Relaxed structures: Fm-3m NaF(100) on R-3m NaRhO2(10-14)

2 cells of NaF(100) on 1 of NaRhO2(10-14), with [011] along [1-210]; the film is strained by −3.2% and −3.6% in the plane and +1.3% along its normal. The learned potential PET-MAD placed the film on the substrate, for up to three pairs of terminations. DFT then relaxed up to 6 Å on each side of the interface, with the rest of the substrate held and the rest of the film rigid, and the same atoms of each slab alone.

The interface (16 F, 25 Na, 18 O and 9 Rh atoms), relaxed in r2SCAN+rVV10:
68
Lattice="3.1108 0 0 0 6.1989 0 0 0 50.4" pbc="T T F"
Na 3.108 6.116 7.14
O 1.55 1.681 7.176
Rh 3.104 2.977 7.304
O 1.549 4.363 7.393
O 3.108 3.203 9.291
Na 1.553 1.426 9.446
Rh 1.552 4.56 9.45
O 3.108 5.905 9.574
O 1.554 4.761 11.527
Na 3.11 3.026 11.646
Rh 3.11 6.125 11.636
O 1.555 1.29 11.762
O 0 0.134 13.686
Rh 1.555 1.493 13.822
Na 1.555 4.592 13.822
O 0 2.852 13.957
O 1.555 1.695 15.881
Rh 0 3.054 16.017
Na 0 6.153 16.017
O 1.555 4.413 16.153
O 0 3.256 18.077
Na 1.555 1.516 18.213
Rh 1.555 4.615 18.213
O 0 5.974 18.349
O 1.556 4.815 20.269
Na 0.002 3.067 20.413
Rh 0.001 6.173 20.406
O 1.556 1.331 20.545
O 0.002 0.173 22.456
Rh 1.557 1.512 22.618
Na 1.558 4.625 22.587
O 0.002 2.864 22.793
O 1.558 1.657 24.677
Rh 0.003 3.044 24.792
O 1.558 4.364 24.831
Na 0.003 6.094 24.795
Na 1.559 1.507 27.014
F 0.004 3.071 27.012
Na 1.56 4.637 27.081
F 0.004 6.181 27.118
F 1.561 1.533 29.374
Na 0.006 3.068 29.388
F 1.561 4.612 29.39
Na 0.006 6.175 29.385
Na 1.56 1.524 31.702
F 0.005 3.072 31.706
Na 1.561 4.622 31.706
F 0.005 6.173 31.703
F 1.561 1.524 34.023
Na 0.005 3.074 34.023
F 1.561 4.624 34.023
Na 0.005 6.173 34.023
Na 1.561 1.524 36.326
F 0.005 3.074 36.326
Na 1.561 4.624 36.326
F 0.005 6.173 36.326
F 1.561 1.524 38.63
Na 0.005 3.074 38.63
F 1.561 4.624 38.63
Na 0.005 6.173 38.63
F 0.013 3.078 40.942
F 0.013 6.177 40.942
Na 1.567 1.528 40.95
Na 1.567 4.627 40.95
Na 0.006 3.071 43.247
Na 0.006 6.171 43.247
F 1.563 1.522 43.292
F 1.563 4.622 43.292

The strained slab of Fm-3m NaF(100) alone (16 F and 16 Na atoms), relaxed in r2SCAN+rVV10:
32
Lattice="3.1108 0 0 0 6.1989 0 0 0 30.24" pbc="T T F"
Na 1.56 1.518 7.03
F 0.005 3.069 7.015
Na 1.56 4.618 7.031
F 0.006 6.168 7.014
F 1.56 1.519 9.342
Na 0.004 3.068 9.338
F 1.56 4.619 9.343
Na 0.004 6.168 9.338
Na 1.562 1.52 11.661
F 0.007 3.07 11.658
Na 1.562 4.619 11.657
F 0.007 6.17 11.659
F 1.562 1.521 13.975
Na 0.007 3.07 13.975
F 1.562 4.62 13.975
Na 0.007 6.17 13.975
Na 1.562 1.521 16.278
F 0.007 3.07 16.278
Na 1.562 4.62 16.278
F 0.007 6.17 16.278
F 1.562 1.521 18.581
Na 0.007 3.07 18.581
F 1.562 4.62 18.581
Na 0.007 6.17 18.581
Na 1.568 1.524 20.902
F 0.015 3.074 20.893
Na 1.568 4.623 20.902
F 0.015 6.174 20.893
F 1.564 1.519 23.243
Na 0.008 3.068 23.199
F 1.564 4.618 23.243
Na 0.008 6.167 23.199
